Relaxed point defects in ScPd2Si (Pnma)

Each is one defect in a periodic cell, named by the atoms that it adds and removes. Nearby atoms may have rearranged, and its site needn't be the most stable one. Unless it was free, the lattice is the bulk crystal's, which may come from another functional.

One Pd vacancy (Pd31Sc16Si16), relaxed in r2SCAN:
63
Lattice="0 0 10.5309 -7.0218 -6.9374 -5.2655 7.0218 -6.9374 5.2655" pbc="T T T"
Sc -3.728 -8.679 -1.914
Si -4.402 -5.257 -0.741
Pd -2.302 -6.585 -0.561
Pd -2.252 -10.767 -0.503
Pd -2.23 -3.826 -0.494
Pd -4.775 -7.288 0.523
Sc 0.196 -12.152 0.741
Si -2.668 -8.677 0.69
Sc 0.184 -5.189 0.713
Si 0.84 -8.702 1.939
Sc -3.326 -5.181 1.889
Si 0.846 -1.664 1.948
Pd -1.26 -10.035 2.139
Pd -1.273 -7.281 2.092
Pd -1.272 -3.089 2.132
Pd 1.248 -10.901 3.128
Pd 1.269 -6.59 3.143
Pd 1.257 -3.824 3.142
Pd -5.758 -6.572 3.157
Si -0.817 -12.149 3.346
Sc -3.692 -8.677 3.344
Sc 3.324 -8.696 3.35
Si -0.837 -5.198 3.317
Sc -0.193 -8.684 4.539
Sc -0.182 -1.669 4.516
Si -4.336 -5.207 4.575
Si 2.663 -5.195 4.576
Pd -2.274 -10.759 4.739
Pd -2.231 -6.581 4.743
Pd 4.769 -6.585 4.756
Pd -2.227 -3.821 4.756
Pd 2.227 -10.059 5.746
Pd -4.756 -7.307 5.771
Pd 2.248 -7.298 5.783
Pd 2.235 -3.095 5.778
Sc 0.191 -12.112 6.006
Si -2.672 -8.673 5.963
Si 4.338 -8.676 5.968
Sc 0.188 -5.197 5.984
Si 0.835 -8.683 7.195
Sc -3.292 -5.194 7.182
Sc 3.713 -5.19 7.187
Si 0.829 -1.726 7.205
Pd -1.284 -10.05 7.397
Pd -1.27 -7.299 7.383
Pd 5.771 -7.27 7.389
Pd -1.268 -3.108 7.401
Pd 1.271 -10.76 8.421
Pd 1.267 -6.579 8.401
Pd 1.273 -3.825 8.412
Si -0.842 -12.14 8.614
Sc 3.32 -8.665 8.62
Si -0.833 -5.206 8.602
Sc -0.194 -8.655 9.812
Si 2.673 -5.216 9.839
Sc -0.189 -1.732 9.84
Pd 4.807 -6.577 10.028
Pd 2.247 -7.305 11.041
Pd 2.261 -10.062 11.069
Pd 2.229 -3.117 11.051
Si 4.361 -8.67 11.229
Sc 3.697 -5.212 12.456
Pd 5.755 -7.292 12.662
